Relaxed point defects in Mg2Sn3O8 (P63mc)

Each is one defect in a periodic cell, named by the atoms that it adds and removes. Nearby atoms may have rearranged, and its site needn't be the most stable one. Unless it was free, the lattice is the bulk crystal's, which may come from another functional.

One interstitial Ni atom (Mg12NiO48Sn18, charge +2, atomic moments summing to 2 μB), loosely relaxed in r2SCAN:
79
Lattice="-9.3674 -5.4083 0 0 -10.8165 0 -6.2449 0 9.3298" pbc="T T T"
Mg -3.149 -1.812 0.021
O -7.656 -13.565 0.162
O -6.207 -5.269 0.16
O -9.38 -10.578 0.327
O -3.128 -10.637 0.303
O -4.492 -8.248 0.277
O -1.687 -8.224 0.317
O -9.463 -5.488 0.343
O -4.883 -2.826 0.302
O -6.28 -10.827 0.435
O -7.977 -8.17 0.361
O -3.132 -5.404 0.441
O -1.41 -2.794 0.355
Sn -7.846 -4.539 1.074
Sn -6.275 -12.629 1.507
Sn -7.794 -9.934 1.537
Sn -4.72 -9.948 1.485
Sn -1.564 -9.939 1.492
Sn -3.133 -7.199 1.472
Sn -4.708 -4.536 1.512
Sn -1.61 -4.523 1.546
Sn -9.391 -7.198 1.561
O -9.263 -14.511 2.448
O -7.873 -11.773 2.428
O -4.676 -11.754 2.433
O -4.752 -6.36 2.409
O -10.914 -11.763 2.45
O -6.247 -8.991 2.461
O -10.944 -6.295 2.505
O -7.825 -6.175 2.474
O -6.415 -3.706 2.484
O -3.165 -3.589 2.47
O -3.122 -9.019 2.597
O -9.369 -9.014 2.654
Mg -9.382 -12.638 3.462
Mg -6.249 -7.225 3.469
Mg -3.152 -1.804 3.467
Ni -7.947 -4.585 3.742
Mg -3.117 -8.982 4.614
Mg -9.341 -9.026 4.699
O -9.338 -11.053 4.929
O -11.06 -7.989 4.931
O -6.364 -5.533 4.929
O -7.973 -2.752 4.924
O -10.735 -13.443 4.968
O -7.631 -7.986 4.982
O -4.864 -7.987 4.955
O -12.467 -5.562 4.96
O -4.475 -2.568 4.958
O -12.494 -10.809 5.055
O -6.232 -10.812 5.085
O -9.28 -5.361 5.075
Mg -6.151 -3.551 5.53
Sn -10.94 -11.702 6.115
Sn -7.782 -11.695 6.123
Sn -12.455 -9.02 6.098
Sn -10.906 -6.297 6.118
Sn -4.653 -6.292 6.12
Sn -4.671 -0.863 6.136
Sn -6.24 -9.03 6.152
Sn -9.378 -3.601 6.247
Sn -7.818 -6.324 6.252
O -4.806 -4.427 6.975
O -6.252 -1.95 6.978
O -14.045 -15.314 7.146
O -12.475 -12.625 7.074
O -10.884 -9.892 7.054
O -7.843 -9.894 7.078
O -9.389 -7.215 7.128
O -10.92 -4.525 7.119
O -7.703 -4.445 7.095
O -12.476 -7.221 7.245
O -9.344 -12.598 7.275
O -6.216 -7.182 7.273
Mg -12.432 -14.381 8.082
Mg -9.371 -9.04 8.155
Mg -6.256 -3.581 8.302
Mg -12.447 -7.269 9.273
Mg -6.254 -7.141 9.321

One interstitial Ni atom (Mg12NiO48Sn18, charge +4), loosely relaxed in r2SCAN:
79
Lattice="-9.3674 -5.4083 0 0 -10.8165 0 -6.2449 0 9.3298" pbc="T T T"
Mg -6.227 -7.076 0.034
O -7.698 -13.531 0.325
O -9.426 -10.587 0.271
O -3.072 -10.605 0.265
O -1.744 -8.168 0.333
O -7.969 -8.106 0.276
O -4.505 -8.102 0.279
O -1.387 -2.789 0.32
O -4.837 -2.733 0.317
O -6.261 -10.707 0.365
O -6.246 -5.1 0.373
O -9.279 -5.38 0.524
O -3.21 -5.389 0.533
Sn -7.858 -9.828 1.312
Sn -4.64 -9.842 1.285
Sn -6.263 -12.555 1.356
Sn -1.509 -9.872 1.522
Sn -9.381 -7.155 1.531
Sn -1.628 -4.462 1.539
Sn -3.111 -7.158 1.56
Sn -4.699 -4.453 1.593
Sn -7.801 -4.44 1.585
O -9.349 -14.335 2.511
O -10.906 -11.664 2.49
O -7.687 -11.516 2.523
O -4.808 -11.536 2.499
O -6.241 -8.923 2.528
O -7.639 -6.382 2.513
O -4.85 -6.384 2.517
O -10.967 -6.276 2.458
O -3.162 -3.5 2.496
O -9.347 -8.98 2.595
O -3.156 -8.995 2.592
O -6.25 -3.483 2.658
Mg -9.348 -12.521 3.514
Mg -6.23 -10.643 3.504
Mg -3.154 -1.717 3.525
Ni -6.237 -7.209 3.579
Mg -12.456 -14.365 4.646
Mg -9.409 -8.946 4.647
O -7.525 -7.978 4.838
O -6.234 -5.705 4.766
Mg -6.261 -3.517 4.789
O -10.756 -13.336 4.93
O -4.949 -7.973 4.859
O -11.126 -7.946 4.95
O -7.958 -13.263 4.97
O -9.331 -10.917 5.019
O -12.551 -5.525 5.009
O -9.381 -5.357 5.011
O -4.548 -2.476 5.018
O -12.493 -10.75 5.061
O -6.237 -10.737 5.304
Sn -10.956 -11.641 6.141
Sn -12.496 -8.967 6.143
Sn -10.914 -6.234 6.122
Sn -7.847 -6.236 6.062
Sn -4.642 -6.234 6.12
Sn -9.371 -3.559 6.067
Sn -7.833 -11.646 6.307
Sn -6.228 -8.951 6.339
Sn -4.668 -0.847 6.333
O -7.661 -4.396 6.869
O -12.523 -12.656 7.028
O -9.324 -7.236 6.98
O -4.815 -4.415 6.978
O -10.955 -9.858 7.148
O -10.885 -4.451 7.103
O -13.996 -15.213 7.188
O -7.844 -9.787 7.164
O -6.258 -7.095 7.229
O -6.267 -1.727 7.228
O -9.405 -12.593 7.288
O -12.445 -7.155 7.324
Mg -9.379 -8.914 8.119
Mg -6.301 -3.541 8.125
Mg -12.412 -14.392 8.151
Mg -6.31 -7.16 9.274
Mg -9.335 -1.798 9.305

One interstitial Ni atom (Mg12NiO48Sn18), loosely relaxed in r2SCAN:
79
Lattice="-9.3674 -5.4083 0 0 -10.8165 0 -6.2449 0 9.3298" pbc="T T T"
Mg -9.353 -12.622 0.065
Mg -3.11 -12.577 0.057
O -7.624 -13.615 0.34
O -9.326 -10.609 0.288
O -3.147 -10.574 0.29
O -7.978 -8.195 0.317
O -4.537 -8.179 0.294
O -1.74 -8.187 0.289
O -6.267 -5.226 0.309
O -4.842 -2.777 0.334
O -1.383 -2.778 0.311
O -6.252 -10.79 0.447
O -9.359 -5.389 0.444
O -3.123 -5.366 0.426
Sn -4.702 -4.504 1.447
Sn -1.537 -4.502 1.43
Sn -6.247 -12.574 1.521
Sn -7.775 -9.9 1.528
Sn -4.711 -9.888 1.501
Sn -1.551 -9.895 1.474
Sn -9.362 -7.165 1.516
Sn -3.128 -7.172 1.454
Sn -7.836 -4.501 1.534
O -9.391 -14.346 2.439
O -10.914 -11.706 2.434
O -4.648 -11.693 2.438
O -3.116 -3.516 2.446
O -1.618 -0.884 2.408
O -7.846 -11.718 2.465
O -6.239 -8.948 2.473
O -7.79 -6.302 2.493
O -4.661 -6.28 2.484
O -9.366 -9.002 2.617
O -3.125 -8.971 2.607
O -6.245 -3.6 2.625
Mg -9.372 -12.613 3.544
Mg -6.245 -7.196 3.543
Mg -3.123 -1.66 3.521
Ni -3.122 -4.768 3.828
Mg -9.405 -9.021 4.685
Mg -3.123 -8.915 4.657
Mg -6.205 -3.611 4.693
O -11.024 -7.835 4.922
O -4.579 -2.432 4.917
O -10.706 -13.467 5.05
O -7.947 -13.429 5.005
O -12.486 -11.444 5.035
O -9.376 -11.038 5.008
O -4.906 -8.055 5.041
O -7.672 -8.015 5.008
O -6.238 -5.626 5.015
O -12.487 -5.495 5.003
O -6.272 -10.782 5.115
O -9.341 -5.37 5.13
Sn -12.485 -8.991 5.965
Sn -7.777 -11.709 6.18
Sn -6.29 -9.038 6.212
Sn -7.832 -6.299 6.193
Sn -10.907 -6.234 6.192
Sn -9.324 -3.629 6.226
Sn -4.706 -0.827 6.178
Sn -10.926 -11.762 6.278
Sn -4.685 -6.354 6.275
O -14.034 -9.87 7.021
O -10.939 -9.872 7.027
O -14.067 -15.294 7.193
O -7.868 -9.908 7.155
O -12.494 -7.22 7.231
O -9.379 -7.202 7.168
O -10.919 -4.476 7.211
O -7.741 -4.495 7.17
O -6.231 -1.801 7.152
O -12.489 -12.633 7.288
O -9.333 -12.62 7.353
O -6.271 -7.219 7.352
Mg -9.409 -8.995 8.13
Mg -6.187 -3.579 8.136
Mg -12.508 -14.429 8.182
Mg -12.516 -7.219 9.252

One interstitial Ni atom (Mg12NiO48Sn18, charge +1, atomic moments summing to 1 μB), loosely relaxed in r2SCAN:
79
Lattice="-9.3674 -5.4083 0 0 -10.8165 0 -6.2449 0 9.3298" pbc="T T T"
Mg -9.365 -12.624 0.046
Mg -6.283 -7.219 0.002
Mg -3.102 -1.77 0.058
O -4.875 -2.75 0.24
O -7.635 -13.616 0.314
O -9.326 -10.616 0.284
O -3.128 -10.586 0.334
O -7.982 -8.203 0.324
O -1.73 -8.21 0.309
O -6.273 -5.231 0.278
O -1.362 -2.774 0.291
O -6.237 -10.775 0.449
O -4.531 -8.151 0.359
O -3.112 -5.402 0.388
O -9.364 -5.392 0.451
Sn -4.699 -4.48 1.312
Sn -1.531 -4.51 1.405
Sn -6.251 -12.565 1.492
Sn -7.769 -9.901 1.527
Sn -4.703 -9.899 1.533
Sn -1.538 -9.916 1.522
Sn -9.352 -7.168 1.52
Sn -3.096 -7.178 1.483
Sn -7.839 -4.495 1.521
O -3.133 -3.434 2.279
O -10.865 -11.721 2.413
O -9.375 -14.366 2.473
O -7.833 -11.714 2.465
O -4.658 -11.722 2.455
O -6.232 -8.931 2.478
O -10.95 -6.317 2.467
O -7.74 -6.307 2.457
O -9.374 -9.006 2.621
O -3.116 -8.983 2.641
O -4.541 -6.155 2.583
O -6.224 -3.596 2.574
Mg -9.363 -12.604 3.527
Mg -6.228 -7.172 3.542
Mg -3.129 -1.726 3.515
Ni -3.314 -4.78 3.566
Mg -6.231 -3.606 4.635
Mg -12.492 -14.399 4.7
Mg -9.37 -9.017 4.685
O -10.762 -13.405 5.027
O -7.97 -13.427 4.986
O -9.393 -11.015 5.018
O -11.136 -8.055 4.99
O -7.643 -7.999 4.98
O -4.855 -7.983 5.01
O -12.486 -5.596 4.977
O -6.233 -5.595 5.025
O -4.499 -2.616 5.008
O -6.254 -10.813 5.088
O -9.372 -5.406 5.106
O -12.492 -10.884 5.241
Sn -7.779 -11.709 6.175
Sn -6.265 -9.037 6.16
Sn -10.913 -6.292 6.17
Sn -7.84 -6.296 6.187
Sn -9.36 -3.632 6.187
Sn -4.712 -0.873 6.163
Sn -10.917 -11.73 6.283
Sn -12.496 -9.009 6.291
Sn -4.704 -6.318 6.285
O -14.033 -15.293 7.104
O -7.84 -9.901 7.122
O -9.387 -7.255 7.118
O -10.962 -4.491 7.136
O -6.234 -1.815 7.134
O -12.499 -12.633 7.194
O -14.072 -9.9 7.185
O -10.914 -9.903 7.191
O -7.789 -4.498 7.156
O -9.335 -12.627 7.334
O -12.493 -7.182 7.313
O -6.278 -7.228 7.328
Mg -12.53 -14.413 8.133
Mg -9.348 -9.009 8.175
Mg -6.243 -3.576 8.158

One interstitial Ni atom (Mg12NiO48Sn18, charge +3, atomic moments summing to 1 μB), loosely relaxed in r2SCAN:
79
Lattice="-9.3674 -5.4083 0 0 -10.8165 0 -6.2449 0 9.3298" pbc="T T T"
Mg -3.159 -1.822 0.04
O -7.666 -13.551 0.133
O -6.197 -5.289 0.144
O -9.374 -10.556 0.334
O -3.126 -10.637 0.298
O -4.473 -8.242 0.294
O -4.885 -2.836 0.287
O -6.281 -10.808 0.429
O -1.645 -8.217 0.381
O -7.971 -8.135 0.393
O -9.457 -5.49 0.353
O -3.117 -5.416 0.45
O -1.411 -2.788 0.359
Sn -7.828 -4.527 1.018
Sn -6.273 -12.624 1.484
Sn -1.573 -9.954 1.493
Sn -7.788 -9.928 1.549
Sn -4.72 -9.942 1.489
Sn -3.121 -7.19 1.509
Sn -4.699 -4.542 1.504
Sn -9.409 -7.199 1.568
Sn -1.608 -4.524 1.555
O -7.873 -11.782 2.409
O -4.674 -11.756 2.416
O -4.753 -6.354 2.421
O -6.415 -3.71 2.437
O -9.203 -14.578 2.503
O -10.898 -11.751 2.488
O -6.243 -8.986 2.481
O -10.942 -6.291 2.519
O -7.845 -6.103 2.532
O -3.165 -3.581 2.463
O -3.114 -9.023 2.609
O -9.363 -9.005 2.666
Mg -9.347 -12.64 3.473
Mg -6.237 -7.217 3.48
Mg -3.161 -1.804 3.458
Ni -7.965 -4.613 3.721
Mg -3.105 -8.98 4.621
Mg -9.339 -9.021 4.707
O -6.518 -5.465 4.825
O -7.986 -2.982 4.782
O -11.068 -7.994 4.916
O -12.481 -5.562 4.95
O -4.484 -2.568 4.942
O -10.72 -13.434 4.965
O -9.274 -11.078 4.961
O -7.623 -7.989 4.993
O -4.857 -7.944 4.969
O -12.497 -10.828 5.055
O -6.268 -10.797 5.116
O -9.317 -5.395 5.057
Mg -6.158 -3.553 5.486
Sn -10.924 -11.704 6.105
Sn -12.457 -9.026 6.069
Sn -10.921 -6.306 6.111
Sn -4.681 -0.862 6.11
Sn -6.225 -9.003 6.161
Sn -7.846 -6.321 6.248
Sn -4.608 -6.306 6.179
Sn -9.381 -3.627 6.231
Sn -7.783 -11.604 6.259
O -4.84 -4.434 6.931
O -6.291 -1.976 6.937
O -10.872 -9.89 7.026
O -14.044 -15.318 7.145
O -12.435 -12.632 7.098
O -9.405 -7.223 7.128
O -10.929 -4.532 7.101
O -7.73 -4.46 7.112
O -7.816 -9.821 7.161
O -12.497 -7.237 7.228
O -9.319 -12.616 7.265
O -6.214 -7.142 7.26
Mg -12.407 -14.394 8.075
Mg -9.396 -9.015 8.175
Mg -6.287 -3.587 8.301
Mg -12.428 -7.281 9.251
Mg -6.249 -7.108 9.319
